Relaxed structures from a DFT study of an ordered alloy with Cd on 1 of 8 Al sites in AlN (P63mc); wurtzite structure, neutral Al7CdN8 cell of symmetry P3m1, in shear on (10-10) along [-12-10]

They can include metastable forms, forms that only their symmetry keeps from distorting, and reference structures, such as a clean host or a free molecule. Many lattices were held, and may come from another functional.

The crystal with its guest (Al7CdN8, net moment 1 μB), relaxed in r2SCAN with the lattice free:
{"group": "P3m1", "cell": {"a": 6.314, "c": 5.102}, "sites": [["Al", "1a", 0, 0, 0.5044], ["Al", "3d", 0.008, 0.504, 0.501], ["Al", "3d", 0.1655, 0.3311, 0.0006], ["Cd", "1c", "2/3", "1/3", 0.9983], ["N", "1a", 0, 0, 0.1252], ["N", "1c", "2/3", "1/3", 0.5637], ["N", "3d", 0.0398, 0.5199, 0.1349], ["N", "3d", 0.1656, 0.3311, 0.6276]]}

The crystal with its guest (7 Al, 1 Cd and 8 N atoms, net moment 1 μB), relaxed in r2SCAN with its shear strain held at 1.4% and its other strains free:
16
Lattice="0.0023 5.1017 0 -3.0798 -0.0002 5.4695 3.2329 -0.0002 5.4695" pbc="T T T"
Al -0.015 2.542 1.845
N -0.168 4.413 1.935
N 0.068 1.899 3.652
Al 0.069 5.099 3.656
N -1.521 4.413 4.34
Al -1.518 2.545 4.514
Al 1.641 2.528 4.558
N 1.639 4.463 4.558
Cd -1.477 0.008 6.38
N 1.673 1.9 6.369
N -1.484 2.226 6.381
Al 1.668 5.098 6.369
Al 0.138 2.549 7.315
N 0.285 4.414 7.4
N 0.124 1.9 9.121
Al 0.125 5.097 9.118

The crystal with its guest (7 Al, 1 Cd and 8 N atoms, net moment 1 μB), relaxed in r2SCAN with its shear strain held at 3.5% and its other strains free:
16
Lattice="0.0038 5.0993 0 -2.9621 -0.0006 5.4758 3.3448 -0.0006 5.4758" pbc="T T T"
Al 0.021 2.535 1.847
N -0.137 4.411 1.94
N 0.153 1.899 3.655
Al 0.153 5.097 3.663
N -1.437 4.413 4.346
Al -1.427 2.545 4.52
Al 1.732 2.526 4.564
N 1.724 4.461 4.566
Cd -1.322 0.005 6.383
N 1.814 1.898 6.375
N -1.339 2.225 6.386
Al 1.802 5.095 6.375
Al 0.288 2.55 7.326
N 0.43 4.412 7.41
N 0.323 1.899 9.131
Al 0.323 5.093 9.125

The crystal with its guest (7 Al, 1 Cd and 8 N atoms, net moment 1 μB), relaxed in r2SCAN with its shear strain held at 7% and its other strains free:
16
Lattice="0.0046 5.0924 0 -2.7608 -0.0026 5.4951 3.5263 -0.0026 5.4951" pbc="T T T"
Al 0.082 2.526 1.853
N -0.08 4.406 1.947
N 0.292 1.895 3.659
Al 0.284 5.088 3.673
N -1.302 4.408 4.367
Al -1.273 2.541 4.537
Al 1.877 2.521 4.584
N 1.855 4.454 4.591
N 2.048 1.894 6.394
N -1.09 2.222 6.401
Cd -1.053 5.089 6.394
Al 2.025 5.085 6.397
Al 0.539 2.546 7.358
N 0.673 4.404 7.449
N 0.653 1.895 9.161
Al 0.645 5.083 9.158

The crystal with its guest (7 Al, 1 Cd and 8 N atoms, net moment 1 μB), relaxed in r2SCAN with its shear strain held at 10.5% and its other strains free:
16
Lattice="0.0039 5.0842 0 -2.5545 -0.0021 5.5188 3.7028 -0.0021 5.5188" pbc="T T T"
Al 0.146 2.518 1.859
N -0.02 4.401 1.957
N 0.43 1.894 3.662
Al 0.411 5.079 3.68
N -1.168 4.405 4.394
Al -1.118 2.537 4.559
Al 2.017 2.518 4.609
N 1.977 4.45 4.625
N 2.281 1.892 6.415
N -0.835 2.22 6.416
Cd -0.788 5.072 6.405
Al 2.247 5.076 6.426
Al 0.791 2.542 7.397
N 0.916 4.398 7.499
N 0.981 1.894 9.197
Al 0.961 5.077 9.201

The crystal with its guest (7 Al, 1 Cd and 8 N atoms, net moment 1 μB), relaxed in r2SCAN with its shear strain held at 14% and its other strains free:
16
Lattice="0.0016 5.0745 0 -2.3424 -0.0007 5.5475 3.8735 -0.0007 5.5475" pbc="T T T"
Al 0.211 2.512 1.868
N 0.04 4.396 1.97
N 0.568 1.891 3.664
Al 0.537 5.068 3.688
N -1.033 4.4 4.43
Al -0.96 2.532 4.585
Al 2.151 2.514 4.641
N 2.096 4.445 4.669
N 2.512 1.892 6.441
N -0.577 2.219 6.431
Cd -0.525 5.056 6.418
Al 2.468 5.067 6.463
Al 1.041 2.537 7.443
N 1.156 4.393 7.558
N 1.309 1.895 9.238
Al 1.273 5.072 9.253

The crystal with its guest (7 Al, 1 Cd and 8 N atoms, net moment 1 μB), relaxed in r2SCAN with its shear strain held at 17.5% and its other strains free:
16
Lattice="-0.0005 5.062 0 -2.1256 0.0003 5.5797 4.0394 0.0003 5.5797" pbc="T T T"
Al 0.278 2.504 1.878
N 0.102 4.389 1.987
N 0.707 1.889 3.666
Al 0.66 5.054 3.696
N -0.896 4.393 4.471
Al -0.801 2.525 4.615
Al 2.282 2.508 4.68
N 2.209 4.438 4.719
N -0.314 2.217 6.447
Cd -0.26 5.037 6.432
N 2.742 1.889 6.47
Al 2.688 5.052 6.503
Al 1.291 2.529 7.494
N 1.395 4.385 7.624
Al 1.586 0.001 9.311
N 1.635 1.894 9.282

The crystal with its guest (7 Al, 1 Cd and 8 N atoms, net moment 1 μB), relaxed in r2SCAN with its shear strain held at 21% and its other strains free:
16
Lattice="-0.0011 5.0466 0 -1.9041 0.0011 5.6136 4.2007 0.0011 5.6136" pbc="T T T"
Al 0.347 2.494 1.887
N 0.169 4.379 2.004
N 0.843 1.885 3.664
Al 0.784 5.037 3.701
N -0.755 4.383 4.517
Al -0.64 2.515 4.647
Al 2.406 2.5 4.724
N 2.32 4.43 4.775
Cd 0.009 5.013 6.442
N 2.973 1.886 6.501
N -0.044 2.215 6.46
Al 2.912 5.035 6.545
Al 1.543 2.52 7.552
N 1.636 4.376 7.694
N 1.959 1.893 9.331
Al 1.898 0.004 9.372

The crystal with its guest (7 Al, 1 Cd and 8 N atoms, net moment 0.9 μB), relaxed in r2SCAN with its shear strain held at 28% and its other strains free:
16
Lattice="0.0105 5.019 0 -1.4451 -0.0069 5.6615 4.5072 -0.0069 5.6615" pbc="T T T"
Al 0.545 2.473 1.87
N 0.353 4.351 2.015
N 1.087 1.869 3.617
Al 1.021 4.997 3.679
N -0.474 4.361 4.599
Al -0.35 2.489 4.677
Al 2.564 2.466 4.856
N 2.522 4.416 4.886
N 0.582 2.209 6.409
Cd 0.596 4.952 6.417
N 3.475 1.868 6.562
Al 3.406 4.99 6.614
Al 2.079 2.487 7.673
N 2.148 4.348 7.811
N 2.553 1.881 9.429
Al 2.496 0.003 9.471

The crystal with its guest (7 Al, 1 Cd and 8 N atoms, net moment 1 μB), relaxed in r2SCAN with its shear strain held at 26.25% and its other strains free:
16
Lattice="0.0041 5.0211 0 -1.5653 -0.0028 5.6546 4.436 -0.0028 5.6546" pbc="T T T"
Al 0.474 2.476 1.888
N 0.291 4.359 2.021
N 1.039 1.875 3.644
Al 0.969 5.003 3.692
N -0.542 4.363 4.578
Al -0.412 2.494 4.68
Al 2.558 2.478 4.807
N 2.482 4.416 4.86
N 0.392 2.208 6.446
Cd 0.433 4.964 6.432
N 3.335 1.875 6.545
Al 3.269 5 6.603
Al 1.93 2.495 7.64
N 2.007 4.354 7.787
Al 2.357 0.003 9.45
N 2.424 1.884 9.4

The crystal with its guest (7 Al, 1 Cd and 8 N atoms, net moment 1 μB), relaxed in r2SCAN with its shear strain held at 24.5% and its other strains free:
16
Lattice="-0.0001 5.0291 0 -1.6793 -0.0004 5.6429 4.3586 -0.0004 5.6429" pbc="T T T"
Al 0.426 2.482 1.891
N 0.245 4.366 2.016
N 0.977 1.879 3.654
Al 0.907 5.015 3.698
N -0.614 4.37 4.559
Al -0.486 2.502 4.673
Al 2.514 2.487 4.776
N 2.427 4.42 4.833
Cd 0.288 4.981 6.439
N 3.211 1.88 6.53
N 0.239 2.211 6.457
Al 3.144 5.013 6.586
Al 1.797 2.504 7.61
N 1.879 4.362 7.759
Al 2.206 0.004 9.427
N 2.274 1.888 9.377

The crystal with its guest (Al7CdN8, net moment 1 μB), relaxed in PBEsol with the lattice free:
{"group": "P3m1", "cell": {"a": 6.324, "c": 5.106}, "sites": [["Al", "1b", "1/3", "2/3", 0.504], ["Al", "3d", 0.0026, 0.5013, 0.0004], ["Al", "3d", 0.3414, 0.1707, 0.5015], ["Cd", "1a", 0, 0, 0.9991], ["N", "1a", 0, 0, 0.5662], ["N", "1b", "1/3", "2/3", 0.1251], ["N", "3d", 0.0024, 0.5012, 0.627], ["N", "3d", 0.3717, 0.1858, 0.1343]]}

The crystal with its guest (7 Al, 1 Cd and 8 N atoms, net moment 1 μB), relaxed in PBEsol with its shear strain held at 1.4% and its other strains free:
16
Lattice="0.0014 5.1054 0 -3.0848 -0.0002 5.4781 3.2382 -0.0002 5.4781" pbc="T T T"
Al -0.014 2.543 1.847
N -0.161 4.42 1.931
N 0.068 1.904 3.658
Al 0.068 5.103 3.66
N -1.527 4.42 4.355
Al -1.521 2.545 4.521
Al 1.642 2.532 4.565
N 1.638 4.467 4.566
Cd -1.48 0.004 6.391
N 1.677 1.904 6.378
N -1.483 2.215 6.391
Al 1.672 5.103 6.377
Al 0.139 2.547 7.327
N 0.279 4.42 7.41
N 0.122 1.904 9.137
Al 0.119 5.103 9.136

The crystal with its guest (7 Al, 1 Cd and 8 N atoms, net moment 1 μB), relaxed in PBEsol with its shear strain held at 3.5% and its other strains free:
16
Lattice="0.0029 5.103 0 -2.967 -0.0005 5.4838 3.3504 -0.0005 5.4838" pbc="T T T"
Al 0.023 2.539 1.848
N -0.129 4.418 1.934
N 0.153 1.903 3.658
Al 0.15 5.101 3.664
N -1.445 4.419 4.361
Al -1.43 2.544 4.526
Al 1.732 2.53 4.571
N 1.721 4.465 4.573
Cd -1.326 0.001 6.394
N 1.82 1.903 6.383
N -1.335 2.214 6.395
Al 1.808 5.1 6.383
Al 0.29 2.547 7.337
N 0.425 4.418 7.421
N 0.322 1.903 9.146
Al 0.316 5.1 9.145

The crystal with its guest (7 Al, 1 Cd and 8 N atoms, net moment 0.9 μB), relaxed in PBEsol with its shear strain held at 7% and its other strains free:
16
Lattice="0.0063 5.0941 0 -2.7655 -0.003 5.5029 3.5322 -0.003 5.5029" pbc="T T T"
Al 0.085 2.529 1.854
N -0.072 4.412 1.945
N 0.296 1.9 3.662
Al 0.286 5.089 3.675
N -1.307 4.413 4.382
Al -1.275 2.537 4.543
Al 1.879 2.524 4.591
N 1.855 4.457 4.598
N 2.056 1.898 6.401
N -1.083 2.207 6.408
Cd -1.059 5.081 6.406
Al 2.034 5.087 6.406
Al 0.542 2.541 7.368
N 0.668 4.409 7.458
N 0.655 1.898 9.175
Al 0.642 5.087 9.176

The crystal with its guest (7 Al, 1 Cd and 8 N atoms), relaxed in PBEsol with its shear strain held at 10.5% and its other strains free:
16
Lattice="0.0121 5.0809 0 -2.56 -0.0067 5.5248 3.7101 -0.0067 5.5248" pbc="T T T"
Al 0.154 2.518 1.857
N -0.012 4.4 1.96
N 0.442 1.896 3.662
Al 0.426 5.074 3.682
N -1.167 4.405 4.405
Al -1.115 2.526 4.56
Al 2.024 2.515 4.617
N 1.987 4.446 4.635
N 2.295 1.891 6.421
N -0.822 2.195 6.415
Cd -0.796 5.042 6.415
Al 2.263 5.067 6.44
Al 0.796 2.53 7.403
N 0.907 4.397 7.505
Al 0.951 -0.01 9.214
N 0.988 1.891 9.206

The crystal with its guest (7 Al, 1 Cd and 8 N atoms), relaxed in PBEsol with its shear strain held at 14% and its other strains free:
16
Lattice="0.0115 5.0723 0 -2.3461 -0.0061 5.5517 3.8796 -0.0061 5.5517" pbc="T T T"
Al 0.221 2.512 1.864
N 0.048 4.395 1.978
N 0.584 1.894 3.662
Al 0.557 5.065 3.688
N -1.027 4.401 4.437
Al -0.955 2.52 4.584
Al 2.16 2.511 4.649
N 2.107 4.441 4.679
N 2.527 1.889 6.446
N -0.56 2.191 6.425
Cd -0.535 5.026 6.425
Al 2.483 5.057 6.477
Al 1.046 2.526 7.446
N 1.142 4.393 7.561
N 1.319 1.891 9.243
Al 1.267 -0.006 9.263

The crystal with its guest (7 Al, 1 Cd and 8 N atoms), relaxed in PBEsol with its shear strain held at 17.5% and its other strains free:
16
Lattice="0.0102 5.064 0 -2.1253 -0.0061 5.5823 4.0422 -0.0061 5.5823" pbc="T T T"
Al 0.289 2.505 1.872
N 0.108 4.388 1.996
N 0.725 1.89 3.659
Al 0.685 5.054 3.696
N -0.884 4.396 4.48
Al -0.791 2.514 4.614
Al 2.288 2.506 4.686
N 2.222 4.437 4.73
N -0.293 2.19 6.436
Cd -0.273 5.018 6.438
N 2.756 1.888 6.471
Al 2.7 5.048 6.515
Al 1.295 2.519 7.497
N 1.378 4.386 7.625
Al 1.583 -0.004 9.317
N 1.649 1.89 9.285

The crystal with its guest (7 Al, 1 Cd and 8 N atoms), relaxed in PBEsol with its shear strain held at 21% and its other strains free:
16
Lattice="0.0092 5.0509 0 -1.901 -0.0057 5.6136 4.2012 -0.0057 5.6136" pbc="T T T"
Al 0.358 2.496 1.88
N 0.172 4.379 2.014
N 0.865 1.887 3.654
Al 0.812 5.037 3.699
N -0.739 4.387 4.525
Al -0.629 2.504 4.644
Al 2.409 2.498 4.73
N 2.331 4.431 4.785
N -0.021 2.189 6.443
Cd -0.004 5.001 6.447
N 2.988 1.883 6.499
Al 2.921 5.031 6.553
Al 1.544 2.509 7.55
N 1.614 4.378 7.692
N 1.974 1.89 9.329
Al 1.9 -0.001 9.374

The crystal with its guest (7 Al, 1 Cd and 8 N atoms), relaxed in PBEsol with its shear strain held at 24.5% and its other strains free:
16
Lattice="0.0094 5.038 0 -1.6701 -0.0071 5.6415 4.3537 -0.0071 5.6415" pbc="T T T"
Al 0.439 2.486 1.879
N 0.249 4.37 2.022
N 1 1.882 3.636
Al 0.938 5.019 3.688
N -0.591 4.376 4.563
Al -0.47 2.493 4.669
Al 2.507 2.485 4.79
N 2.433 4.425 4.846
N 0.27 2.187 6.433
Cd 0.28 4.982 6.437
N 3.22 1.877 6.529
Al 3.148 5.013 6.593
Al 1.794 2.495 7.613
N 1.853 4.368 7.76
Al 2.21 0.002 9.429
N 2.287 1.888 9.378

The crystal with its guest (7 Al, 1 Cd and 8 N atoms), relaxed in PBEsol with its shear strain held at 28% and its other strains free:
16
Lattice="0.0189 5.0397 0 -1.425 -0.0139 5.6554 4.492 -0.0139 5.6554" pbc="T T T"
Al 0.573 2.482 1.828
N 0.368 4.36 1.991
N 1.121 1.872 3.565
Al 1.074 5.009 3.636
Al -0.322 2.488 4.642
N -0.427 4.372 4.567
Al 2.52 2.459 4.915
N 2.52 4.431 4.924
N 0.645 2.197 6.338
Cd 0.596 4.975 6.38
N 3.471 1.864 6.587
Al 3.386 5.004 6.64
Al 2.062 2.486 7.703
N 2.09 4.367 7.83
Al 2.498 0.006 9.486
N 2.549 1.884 9.455

The crystal with its guest (7 Al, 1 Cd and 8 N atoms), relaxed in PBEsol with its shear strain held at 22.33% and its other strains free:
16
Lattice="0.0084 5.0458 0 -1.8138 -0.0056 5.6251 4.2597 -0.0056 5.6251" pbc="T T T"
Al 0.388 2.492 1.881
N 0.199 4.376 2.017
N 0.917 1.886 3.649
Al 0.859 5.031 3.696
N -0.684 4.383 4.54
Al -0.568 2.501 4.654
Al 2.449 2.494 4.752
N 2.369 4.429 4.809
N 0.087 2.189 6.442
Cd 0.103 4.994 6.444
N 3.075 1.882 6.51
Al 3.006 5.025 6.57
Al 1.638 2.504 7.574
N 1.704 4.375 7.719
N 2.094 1.89 9.348
Al 2.017 0.001 9.397

The crystal with its guest (Al7CdN8, net moment 1 μB), relaxed in RPBE with the lattice free:
{"group": "P3m1", "cell": {"a": 6.401, "c": 5.176}, "sites": [["Al", "1c", "2/3", "1/3", 0.5047], ["Al", "3d", 0.1626, 0.3252, 0.5007], ["Al", "3d", 0.3355, 0.1677, 0.0006], ["Cd", "1b", "1/3", "2/3", 0.9976], ["N", "1b", "1/3", "2/3", 0.5628], ["N", "1c", "2/3", "1/3", 0.1256], ["N", "3d", 0.1465, 0.2931, 0.1352], ["N", "3d", 0.3356, 0.1678, 0.6278]]}

The crystal with its guest (7 Al, 1 Cd and 8 N atoms, net moment 1 μB), relaxed in RPBE with its shear strain held at 1.4% and its other strains free:
16
Lattice="0.0018 5.176 0 -3.1223 -0.0001 5.5445 3.2775 -0.0001 5.5445" pbc="T T T"
Al -0.014 2.582 1.87
N -0.172 4.476 1.96
N 0.069 1.926 3.702
Al 0.066 5.173 3.704
N -1.544 4.476 4.397
Al -1.539 2.584 4.575
Al 1.663 2.564 4.621
N 1.659 4.527 4.621
Cd -1.497 0.012 6.468
N 1.697 1.927 6.456
N -1.502 2.263 6.468
Al 1.692 5.173 6.457
Al 0.141 2.586 7.416
N 0.292 4.476 7.505
N 0.124 1.927 9.247
Al 0.124 5.172 9.245

The crystal with its guest (7 Al, 1 Cd and 8 N atoms, net moment 1 μB), relaxed in RPBE with its shear strain held at 3.5% and its other strains free:
16
Lattice="0.0035 5.174 0 -3.0032 -0.0005 5.55 3.3912 -0.0005 5.55" pbc="T T T"
Al 0.023 2.577 1.871
N -0.139 4.474 1.964
N 0.154 1.926 3.703
Al 0.15 5.171 3.709
N -1.461 4.475 4.403
Al -1.446 2.583 4.58
Al 1.755 2.562 4.626
N 1.744 4.525 4.628
Cd -1.341 0.009 6.471
N 1.841 1.925 6.461
N -1.353 2.262 6.472
Al 1.829 5.17 6.463
Al 0.295 2.587 7.426
N 0.44 4.474 7.515
N 0.327 1.926 9.256
Al 0.323 5.169 9.252

The crystal with its guest (7 Al, 1 Cd and 8 N atoms, net moment 1 μB), relaxed in RPBE with its shear strain held at 7% and its other strains free:
16
Lattice="0.0053 5.1673 0 -2.7996 -0.0023 5.5682 3.5757 -0.0023 5.5682" pbc="T T T"
Al 0.086 2.568 1.877
N -0.082 4.469 1.972
N 0.296 1.923 3.707
Al 0.284 5.163 3.718
N -1.323 4.471 4.423
Al -1.289 2.579 4.596
Al 1.904 2.558 4.644
N 1.878 4.518 4.652
Cd -1.076 -0.001 6.482
N 2.078 1.921 6.478
N -1.101 2.259 6.485
Al 2.055 5.16 6.484
Al 0.551 2.583 7.456
N 0.686 4.467 7.551
N 0.662 1.921 9.283
Al 0.651 5.159 9.283

The crystal with its guest (7 Al, 1 Cd and 8 N atoms, net moment 1 μB), relaxed in RPBE with its shear strain held at 10.5% and its other strains free:
16
Lattice="0.0063 5.1592 0 -2.5903 -0.0026 5.5928 3.7544 -0.0026 5.5928" pbc="T T T"
Al 0.151 2.561 1.884
N -0.022 4.464 1.983
N 0.437 1.92 3.711
Al 0.414 5.153 3.728
N -1.186 4.467 4.453
Al -1.13 2.575 4.618
Al 2.049 2.554 4.67
N 2.007 4.513 4.686
N 2.315 1.919 6.501
N -0.843 2.255 6.501
Cd -0.801 5.148 6.496
Al 2.282 5.151 6.514
Al 0.807 2.579 7.495
N 0.933 4.461 7.6
N 0.996 1.919 9.319
Al 0.974 5.151 9.326

The crystal with its guest (7 Al, 1 Cd and 8 N atoms, net moment 0.9 μB), relaxed in RPBE with its shear strain held at 14% and its other strains free:
16
Lattice="0.0063 5.1499 0 -2.3754 -0.0026 5.6213 3.9275 -0.0026 5.6213" pbc="T T T"
Al 0.219 2.554 1.892
N 0.039 4.458 1.999
N 0.579 1.917 3.713
Al 0.545 5.143 3.737
N -1.046 4.462 4.488
Al -0.968 2.569 4.644
Al 2.188 2.55 4.702
N 2.13 4.507 4.729
N 2.55 1.916 6.526
N -0.581 2.252 6.516
Cd -0.536 5.13 6.51
Al 2.506 5.14 6.551
Al 1.062 2.573 7.54
N 1.177 4.454 7.658
N 1.329 1.918 9.359
Al 1.293 5.145 9.376

The crystal with its guest (7 Al, 1 Cd and 8 N atoms, net moment 0.7 μB), relaxed in RPBE with its shear strain held at 17.5% and its other strains free:
16
Lattice="0.006 5.1399 0 -2.1562 -0.0033 5.6495 4.0963 -0.0033 5.6495" pbc="T T T"
Al 0.288 2.548 1.9
N 0.1 4.451 2.017
N 0.722 1.913 3.711
Al 0.675 5.132 3.743
N -0.904 4.456 4.524
Al 2.324 2.545 4.737
Al -0.803 2.561 4.671
N 2.25 4.5 4.776
N -0.314 2.246 6.526
Cd -0.273 5.113 6.522
N 2.785 1.912 6.55
Al 2.729 5.128 6.588
Al 1.316 2.565 7.584
N 1.416 4.446 7.718
Al 1.605 -0.003 9.427
N 1.663 1.917 9.397

The crystal with its guest (7 Al, 1 Cd and 8 N atoms, net moment 0.4 μB), relaxed in RPBE with its shear strain held at 21% and its other strains free:
16
Lattice="0.0084 5.1299 0 -1.931 -0.0042 5.6775 4.2592 -0.0042 5.6775" pbc="T T T"
Al 0.361 2.541 1.905
N 0.168 4.443 2.037
N 0.865 1.91 3.704
Al 0.808 5.12 3.746
N -0.754 4.447 4.563
Al -0.636 2.552 4.697
Al 2.453 2.539 4.776
N 2.368 4.495 4.829
N -0.038 2.241 6.529
Cd -0.005 5.096 6.528
N 3.02 1.908 6.575
Al 2.955 5.115 6.628
Al 1.57 2.557 7.632
N 1.656 4.439 7.78
N 1.995 1.913 9.435
Al 1.924 -0.002 9.477

The crystal with its guest (7 Al, 1 Cd and 8 N atoms), relaxed in RPBE with its shear strain held at 28% and its other strains free:
16
Lattice="0.0169 5.1147 0 -1.4596 -0.0128 5.7239 4.5638 -0.0128 5.7239" pbc="T T T"
Al 0.56 2.525 1.875
N 0.35 4.424 2.037
N 1.123 1.896 3.641
Al 1.06 5.094 3.705
N -0.453 4.431 4.624
Al -0.326 2.532 4.715
Al 2.611 2.509 4.921
N 2.57 4.488 4.953
N 0.596 2.237 6.462
Cd 0.585 5.058 6.486
N 3.512 1.89 6.648
Al 3.433 5.086 6.711
Al 2.097 2.53 7.764
N 2.151 4.421 7.911
N 2.599 1.903 9.542
Al 2.534 -0.001 9.586

The crystal with its guest (7 Al, 1 Cd and 8 N atoms), relaxed in RPBE with its shear strain held at 26.25% and its other strains free:
16
Lattice="0.0124 5.1137 0 -1.5833 -0.0074 5.7157 4.4936 -0.0074 5.7157" pbc="T T T"
Al 0.489 2.528 1.899
N 0.289 4.431 2.048
N 1.068 1.902 3.673
Al 1.003 5.097 3.727
N -0.528 4.433 4.613
Al -0.396 2.536 4.725
Al 2.604 2.522 4.863
N 2.53 4.487 4.919
N 0.405 2.236 6.506
Cd 0.424 5.064 6.507
N 3.379 1.899 6.622
Al 3.306 5.092 6.69
Al 1.955 2.538 7.721
N 2.021 4.425 7.877
N 2.468 1.908 9.505
Al 2.391 0.002 9.556

The crystal with its guest (7 Al, 1 Cd and 8 N atoms), relaxed in RPBE with its shear strain held at 24.5% and its other strains free:
16
Lattice="0.011 5.1182 0 -1.7007 -0.0053 5.7045 4.4169 -0.0053 5.7045" pbc="T T T"
Al 0.442 2.533 1.904
N 0.245 4.435 2.049
N 1.004 1.906 3.688
Al 0.939 5.106 3.738
N -0.604 4.438 4.599
Al -0.474 2.541 4.719
Al 2.563 2.53 4.828
N 2.478 4.49 4.889
N 0.251 2.237 6.519
Cd 0.276 5.075 6.52
N 3.257 1.903 6.604
Al 3.186 5.1 6.67
Al 1.825 2.546 7.688
N 1.898 4.43 7.846
Al 2.236 0.001 9.531
N 2.316 1.911 9.479
